Relaxed structures from a DFT study of the etch step (*Ge)2(*GeH)GeH + H2O(g) + H2O(g) → (*Ge)2(*GeH)Ge(OH) + H2(g) + H2O(g) (H2O replacing H, with a second H2O as the proton's relay) on Ge(100)-(2×1), with one H on each dimer atom

They can include metastable forms, forms that only their symmetry keeps from distorting, and reference structures, such as a clean host or a free molecule. Many lattices were held, and may come from another functional. Learned potentials proposed many of the starting structures, and made any amorphous part.

A slab (56 Ge, 28 H and 2 O atoms), relaxed in r2SCAN+rVV10 with the first 32 atoms held:
86
Lattice="11.3135 0 0 0 11.3135 0 0 0 25" pbc="T T F"
H 3.677 0.849 6.007
H 9.331 0.846 6
H 4.808 1.98 6.007
H 10.467 1.982 6
H 0.846 3.674 6
H 6.505 3.677 6.007
H 1.982 4.811 6
H 7.637 4.808 6.007
H 3.674 6.503 6
H 9.334 6.505 6.007
H 4.811 7.639 6
H 10.465 7.637 6.007
H 0.849 9.334 6.007
H 6.503 9.331 6
H 1.98 10.465 6.007
H 7.639 10.467 6
Ge 2.828 0 6.937
Ge 8.485 0 6.937
Ge 0 2.828 6.937
Ge 5.657 2.828 6.937
Ge 2.828 5.657 6.937
Ge 8.485 5.657 6.937
Ge 0 8.485 6.937
Ge 5.657 8.485 6.937
Ge 1.414 1.414 8.352
Ge 7.071 1.414 8.352
Ge 4.243 4.243 8.352
Ge 9.899 4.243 8.352
Ge 1.414 7.071 8.352
Ge 7.071 7.071 8.352
Ge 4.243 9.899 8.352
Ge 9.899 9.899 8.352
Ge 11.293 0.023 9.763
Ge 8.509 2.809 9.764
Ge 2.8 2.855 9.762
Ge 0.016 5.636 9.764
Ge 5.638 5.677 9.764
Ge 2.858 8.458 9.76
Ge 8.461 8.508 9.765
Ge 5.677 11.29 9.76
Ge 4.242 1.417 11.084
Ge 7.076 4.247 11.1
Ge 9.894 7.07 11.101
Ge 1.422 9.897 11.085
Ge 9.903 1.42 11.262
Ge 1.406 4.245 11.265
Ge 4.246 7.066 11.265
Ge 7.069 9.901 11.263
Ge 2.828 0.004 12.452
Ge 5.659 2.823 12.452
Ge 8.482 5.662 12.485
Ge 0.009 8.486 12.451
Ge 8.485 0.008 12.717
Ge 11.307 2.836 12.741
Ge 2.825 5.655 12.722
Ge 5.663 8.479 12.732
Ge 1.5 1.335 14.02
Ge 7 1.506 14.021
Ge 4.328 4.161 14.001
Ge 1.333 7.15 14.019
Ge 9.983 9.823 13.995
Ge 4.162 9.981 14.009
Ge 9.809 4.327 14.053
Ge 7.148 6.993 14.061
Ge 5.13 0.53 15.269
Ge 3.365 2.304 15.275
Ge 7.948 3.356 15.319
Ge 6.175 5.108 15.291
Ge 10.786 6.2 15.299
Ge 9.033 7.978 15.285
Ge 2.3 9.018 15.273
Ge 0.527 10.783 15.271
H 5.507 0.137 16.722
H 2.993 2.686 16.728
H 5.697 5.442 16.715
H 11.192 5.84 16.748
H 8.711 8.46 16.719
H 2.69 8.638 16.727
H 0.14 11.153 16.724
H 8.313 2.941 16.758
O 8.232 5.808 17.642
H 6.471 8.682 17.571
H 5.449 7.554 17.703
H 7.609 6.526 17.861
O 6.287 7.87 18.058
H 8.999 5.962 18.202

A slab (56 Ge, 28 H and 2 O atoms), relaxed in r2SCAN+rVV10 with the first 32 atoms held:
86
Lattice="11.3135 0 0 0 11.3135 0 0 0 25" pbc="T T F"
H 3.677 0.849 6.007
H 9.331 0.846 6
H 4.808 1.98 6.007
H 10.467 1.982 6
H 0.846 3.674 6
H 6.505 3.677 6.007
H 1.982 4.811 6
H 7.637 4.808 6.007
H 3.674 6.503 6
H 9.334 6.505 6.007
H 4.811 7.639 6
H 10.465 7.637 6.007
H 0.849 9.334 6.007
H 6.503 9.331 6
H 1.98 10.465 6.007
H 7.639 10.467 6
Ge 2.828 0 6.937
Ge 8.485 0 6.937
Ge 0 2.828 6.937
Ge 5.657 2.828 6.937
Ge 2.828 5.657 6.937
Ge 8.485 5.657 6.937
Ge 0 8.485 6.937
Ge 5.657 8.485 6.937
Ge 1.414 1.414 8.352
Ge 7.071 1.414 8.352
Ge 4.243 4.243 8.352
Ge 9.899 4.243 8.352
Ge 1.414 7.071 8.352
Ge 7.071 7.071 8.352
Ge 4.243 9.899 8.352
Ge 9.899 9.899 8.352
Ge 11.293 0.021 9.763
Ge 8.51 2.803 9.763
Ge 2.805 2.853 9.764
Ge 0.021 5.635 9.76
Ge 5.635 5.679 9.763
Ge 2.851 8.462 9.764
Ge 8.458 8.511 9.762
Ge 5.676 11.296 9.761
Ge 4.239 1.415 11.097
Ge 7.073 4.242 11.091
Ge 9.898 7.072 11.088
Ge 1.418 9.901 11.096
Ge 9.901 1.412 11.265
Ge 1.411 4.245 11.26
Ge 4.246 7.073 11.265
Ge 7.062 9.901 11.259
Ge 5.658 2.829 12.464
Ge 8.483 5.66 12.457
Ge -0.001 8.485 12.459
Ge 2.841 11.303 12.471
Ge 0.005 2.829 12.726
Ge 2.819 5.665 12.723
Ge 5.649 8.496 12.734
Ge 8.479 11.31 12.723
Ge 1.494 1.326 14.014
Ge 6.988 1.487 14.024
Ge 4.296 4.154 14.019
Ge 9.823 4.325 14.014
Ge 7.159 7.018 14.015
Ge 1.334 7.159 14.028
Ge 9.978 9.82 14.015
Ge 4.161 9.968 14.051
Ge 6.207 5.119 15.222
Ge 5.132 0.519 15.296
Ge 3.359 2.279 15.286
Ge 7.975 3.339 15.279
Ge 10.784 6.185 15.283
Ge 9.024 7.956 15.284
Ge 2.292 9.017 15.306
Ge 0.524 10.783 15.279
O 5.535 8.434 16.58
H 2.978 2.67 16.736
H 8.328 2.991 16.744
H 11.144 5.804 16.737
H 8.656 8.337 16.738
H 0.132 11.176 16.724
H 5.516 0.17 16.753
H 5.616 7.492 16.833
H 2.635 8.645 16.762
O 5.836 5.701 16.918
H 2.978 6.017 17.084
H 6.219 8.884 17.085
H 2.633 5.361 17.171
H 5.166 5.155 17.344

A slab (56 Ge, 28 H and 2 O atoms), relaxed in r2SCAN+rVV10 with the first 32 atoms held:
86
Lattice="11.3135 0 0 0 11.3135 0 0 0 25" pbc="T T F"
H 3.677 0.849 6.007
H 9.331 0.846 6
H 4.808 1.98 6.007
H 10.467 1.982 6
H 0.846 3.674 6
H 6.505 3.677 6.007
H 1.982 4.811 6
H 7.637 4.808 6.007
H 3.674 6.503 6
H 9.334 6.505 6.007
H 4.811 7.639 6
H 10.465 7.637 6.007
H 0.849 9.334 6.007
H 6.503 9.331 6
H 1.98 10.465 6.007
H 7.639 10.467 6
Ge 2.828 0 6.937
Ge 8.485 0 6.937
Ge 0 2.828 6.937
Ge 5.657 2.828 6.937
Ge 2.828 5.657 6.937
Ge 8.485 5.657 6.937
Ge 0 8.485 6.937
Ge 5.657 8.485 6.937
Ge 1.414 1.414 8.352
Ge 7.071 1.414 8.352
Ge 4.243 4.243 8.352
Ge 9.899 4.243 8.352
Ge 1.414 7.071 8.352
Ge 7.071 7.071 8.352
Ge 4.243 9.899 8.352
Ge 9.899 9.899 8.352
Ge 11.293 0.021 9.761
Ge 8.51 2.804 9.764
Ge 2.802 2.856 9.76
Ge 0.021 5.638 9.762
Ge 5.637 5.677 9.765
Ge 2.853 8.461 9.766
Ge 8.458 8.509 9.762
Ge 5.676 11.29 9.761
Ge 4.238 1.415 11.086
Ge 7.077 4.244 11.097
Ge 9.894 7.071 11.093
Ge 1.415 9.901 11.095
Ge 9.902 1.411 11.263
Ge 1.421 4.256 11.262
Ge 4.25 7.073 11.267
Ge 7.058 9.89 11.265
Ge 2.832 0.002 12.463
Ge 5.654 2.826 12.453
Ge 8.476 5.67 12.472
Ge 11.308 8.488 12.458
Ge 0.006 2.84 12.715
Ge 2.837 5.666 12.735
Ge 8.477 11.305 12.715
Ge 5.654 8.477 12.751
Ge 1.49 1.345 14.01
Ge 6.99 1.487 14.008
Ge 4.337 4.165 14.021
Ge 9.822 4.321 14.009
Ge 1.335 7.165 14.022
Ge 9.962 9.813 14.014
Ge 4.152 9.976 14.034
Ge 7.144 6.986 14.058
Ge 5.129 0.527 15.281
Ge 3.361 2.299 15.274
Ge 7.971 3.337 15.268
Ge 6.211 5.095 15.293
Ge 10.779 6.192 15.272
Ge 9.007 7.961 15.306
Ge 2.259 9.055 15.281
Ge 0.496 10.811 15.264
O 5.367 8.075 16.602
H 5.507 0.155 16.739
H 2.984 2.695 16.73
H 8.359 2.946 16.714
H 11.191 5.805 16.722
H 0.118 11.194 16.716
H 5.867 5.394 16.761
H 4.642 7.455 16.784
H 8.659 8.344 16.76
H 2.575 8.719 16.759
O 3.212 6.058 16.9
H 2.254 6.171 16.924
H 3.36 5.111 17.006
H 5.128 8.878 17.076

A slab (56 Ge, 28 H and 2 O atoms), relaxed in r2SCAN+rVV10 with the first 32 atoms held:
86
Lattice="11.3135 0 0 0 11.3135 0 0 0 25" pbc="T T F"
H 3.677 0.849 6.007
H 9.331 0.846 6
H 4.808 1.98 6.007
H 10.467 1.982 6
H 0.846 3.674 6
H 6.505 3.677 6.007
H 1.982 4.811 6
H 7.637 4.808 6.007
H 3.674 6.503 6
H 9.334 6.505 6.007
H 4.811 7.639 6
H 10.465 7.637 6.007
H 0.849 9.334 6.007
H 6.503 9.331 6
H 1.98 10.465 6.007
H 7.639 10.467 6
Ge 2.828 0 6.937
Ge 8.485 0 6.937
Ge 0 2.828 6.937
Ge 5.657 2.828 6.937
Ge 2.828 5.657 6.937
Ge 8.485 5.657 6.937
Ge 0 8.485 6.937
Ge 5.657 8.485 6.937
Ge 1.414 1.414 8.352
Ge 7.071 1.414 8.352
Ge 4.243 4.243 8.352
Ge 9.899 4.243 8.352
Ge 1.414 7.071 8.352
Ge 7.071 7.071 8.352
Ge 4.243 9.899 8.352
Ge 9.899 9.899 8.352
Ge 11.294 0.022 9.763
Ge 8.51 2.809 9.764
Ge 2.802 2.854 9.763
Ge 0.018 5.634 9.764
Ge 5.638 5.676 9.764
Ge 2.859 8.459 9.759
Ge 8.461 8.508 9.764
Ge 5.678 11.289 9.761
Ge 4.245 1.416 11.086
Ge 7.081 4.249 11.101
Ge 9.893 7.067 11.097
Ge 1.424 9.897 11.086
Ge 9.904 1.421 11.263
Ge 1.406 4.241 11.264
Ge 4.248 7.069 11.265
Ge 7.07 9.9 11.266
Ge 0.011 8.481 12.446
Ge 2.831 0.005 12.456
Ge 5.666 2.821 12.452
Ge 8.477 5.67 12.487
Ge 8.49 0.006 12.72
Ge 11.305 2.836 12.743
Ge 2.829 5.65 12.718
Ge 5.667 8.477 12.736
Ge 1.499 1.334 14.024
Ge 7.007 1.506 14.027
Ge 4.335 4.16 13.998
Ge 9.806 4.332 14.047
Ge 1.33 7.14 14.016
Ge 9.989 9.816 13.994
Ge 4.17 9.982 14.011
Ge 7.142 6.994 14.072
Ge 5.13 0.539 15.27
Ge 3.362 2.31 15.276
Ge 7.941 3.371 15.317
Ge 6.161 5.122 15.304
Ge 10.779 6.202 15.301
Ge 9.024 7.983 15.289
Ge 2.299 9.014 15.26
Ge 0.527 10.781 15.274
H 5.509 0.141 16.727
H 2.992 2.691 16.729
H 5.665 5.442 16.719
H 11.177 5.83 16.749
H 8.714 8.478 16.718
H 2.691 8.629 16.717
H 0.146 11.146 16.729
H 8.321 2.967 16.758
H 5.939 9.283 17.026
H 4.886 8.181 17.089
O 5.841 8.325 17.086
H 7.155 6.964 17.766
O 7.759 6.225 17.943
H 8.497 6.621 18.416

A slab (56 Ge, 28 H and 2 O atoms), relaxed in r2SCAN+rVV10 with the first 32 atoms held:
86
Lattice="11.3135 0 0 0 11.3135 0 0 0 25" pbc="T T F"
H 3.677 0.849 6.007
H 9.331 0.846 6
H 4.808 1.98 6.007
H 10.467 1.982 6
H 0.846 3.674 6
H 6.505 3.677 6.007
H 1.982 4.811 6
H 7.637 4.808 6.007
H 3.674 6.503 6
H 9.334 6.505 6.007
H 4.811 7.639 6
H 10.465 7.637 6.007
H 0.849 9.334 6.007
H 6.503 9.331 6
H 1.98 10.465 6.007
H 7.639 10.467 6
Ge 2.828 0 6.937
Ge 8.485 0 6.937
Ge 0 2.828 6.937
Ge 5.657 2.828 6.937
Ge 2.828 5.657 6.937
Ge 8.485 5.657 6.937
Ge 0 8.485 6.937
Ge 5.657 8.485 6.937
Ge 1.414 1.414 8.352
Ge 7.071 1.414 8.352
Ge 4.243 4.243 8.352
Ge 9.899 4.243 8.352
Ge 1.414 7.071 8.352
Ge 7.071 7.071 8.352
Ge 4.243 9.899 8.352
Ge 9.899 9.899 8.352
Ge 11.293 0.019 9.762
Ge 8.509 2.802 9.764
Ge 2.806 2.853 9.764
Ge 0.022 5.637 9.762
Ge 5.636 5.675 9.763
Ge 2.853 8.458 9.762
Ge 8.459 8.513 9.761
Ge 5.678 11.295 9.763
Ge 4.242 1.417 11.097
Ge 7.07 4.236 11.095
Ge 9.898 7.076 11.087
Ge 1.417 9.896 11.091
Ge 9.901 1.41 11.263
Ge 1.416 4.245 11.264
Ge 4.243 7.064 11.264
Ge 7.067 9.904 11.264
Ge 8.487 5.658 12.449
Ge 5.656 2.826 12.475
Ge 0 8.484 12.46
Ge 2.827 11.312 12.459
Ge 8.481 0.003 12.733
Ge 0.004 2.825 12.721
Ge 2.833 5.651 12.737
Ge 5.654 8.485 12.72
Ge 1.5 1.336 14.021
Ge 6.984 1.491 14.044
Ge 4.321 4.153 14.046
Ge 9.819 4.322 14.006
Ge 7.148 6.984 14.006
Ge 1.336 7.154 14.022
Ge 9.979 9.816 14.022
Ge 4.164 9.983 14.016
Ge 5.122 0.519 15.306
Ge 3.354 2.287 15.309
Ge 7.966 3.363 15.284
Ge 6.193 5.129 15.283
Ge 10.781 6.184 15.272
Ge 9.008 7.948 15.274
Ge 2.301 9.019 15.281
Ge 0.529 10.784 15.28
H 5.489 0.082 16.74
H 2.921 2.656 16.745
H 8.411 2.992 16.718
H 5.817 5.584 16.709
H 11.149 5.798 16.728
H 8.623 8.316 16.729
H 2.681 8.638 16.733
H 0.15 11.164 16.732
O 5.7 2.822 17.642
H 6.262 3.406 18.184
H 5.101 2.396 18.262
H 7.19 5.445 18.403
H 8.3 4.433 18.661
O 7.408 4.672 18.937

A slab (56 Ge, 28 H and 2 O atoms), relaxed in r2SCAN+rVV10 with the first 32 atoms held:
86
Lattice="11.3135 0 0 0 11.3135 0 0 0 25" pbc="T T F"
H 3.677 0.849 6.007
H 9.331 0.846 6
H 4.808 1.98 6.007
H 10.467 1.982 6
H 0.846 3.674 6
H 6.505 3.677 6.007
H 1.982 4.811 6
H 7.637 4.808 6.007
H 3.674 6.503 6
H 9.334 6.505 6.007
H 4.811 7.639 6
H 10.465 7.637 6.007
H 0.849 9.334 6.007
H 6.503 9.331 6
H 1.98 10.465 6.007
H 7.639 10.467 6
Ge 2.828 0 6.937
Ge 8.485 0 6.937
Ge 0 2.828 6.937
Ge 5.657 2.828 6.937
Ge 2.828 5.657 6.937
Ge 8.485 5.657 6.937
Ge 0 8.485 6.937
Ge 5.657 8.485 6.937
Ge 1.414 1.414 8.352
Ge 7.071 1.414 8.352
Ge 4.243 4.243 8.352
Ge 9.899 4.243 8.352
Ge 1.414 7.071 8.352
Ge 7.071 7.071 8.352
Ge 4.243 9.899 8.352
Ge 9.899 9.899 8.352
Ge 11.29 0.022 9.762
Ge 8.503 2.806 9.764
Ge 2.804 2.853 9.766
Ge 0.023 5.637 9.76
Ge 5.636 5.677 9.765
Ge 2.854 8.456 9.76
Ge 8.458 8.513 9.762
Ge 5.675 11.299 9.763
Ge 4.243 1.42 11.101
Ge 7.062 4.235 11.101
Ge 9.895 7.07 11.085
Ge 1.415 9.893 11.084
Ge 9.891 1.412 11.262
Ge 1.412 4.246 11.265
Ge 4.244 7.068 11.267
Ge 7.066 9.908 11.262
Ge 2.829 11.303 12.45
Ge 5.639 2.84 12.488
Ge 8.488 5.653 12.451
Ge 11.305 8.489 12.453
Ge 8.471 0.011 12.739
Ge 11.304 2.828 12.718
Ge 2.833 5.651 12.736
Ge 5.659 8.49 12.722
Ge 1.488 1.325 13.993
Ge 6.975 1.507 14.048
Ge 9.801 4.309 14.023
Ge 7.147 6.98 14
Ge 1.327 7.151 14.006
Ge 9.97 9.816 14.021
Ge 4.168 9.987 14.024
Ge 4.311 4.172 14.072
Ge 5.106 0.539 15.309
Ge 3.321 2.288 15.289
Ge 7.938 3.373 15.316
Ge 6.188 5.15 15.301
Ge 10.773 6.186 15.262
Ge 8.999 7.952 15.277
Ge 2.29 9.018 15.264
Ge 0.521 10.788 15.274
H 2.825 2.602 16.717
H 5.873 5.65 16.716
H 11.176 5.809 16.718
H 8.627 8.321 16.733
H 2.669 8.622 16.722
H 0.158 11.17 16.729
H 5.476 0.147 16.76
H 8.339 2.998 16.759
H 2.045 5.373 16.997
O 3.005 5.474 17.037
H 3.146 6.429 17.043
H 4.366 4.149 17.752
O 5.098 3.538 17.932
H 4.694 2.808 18.411
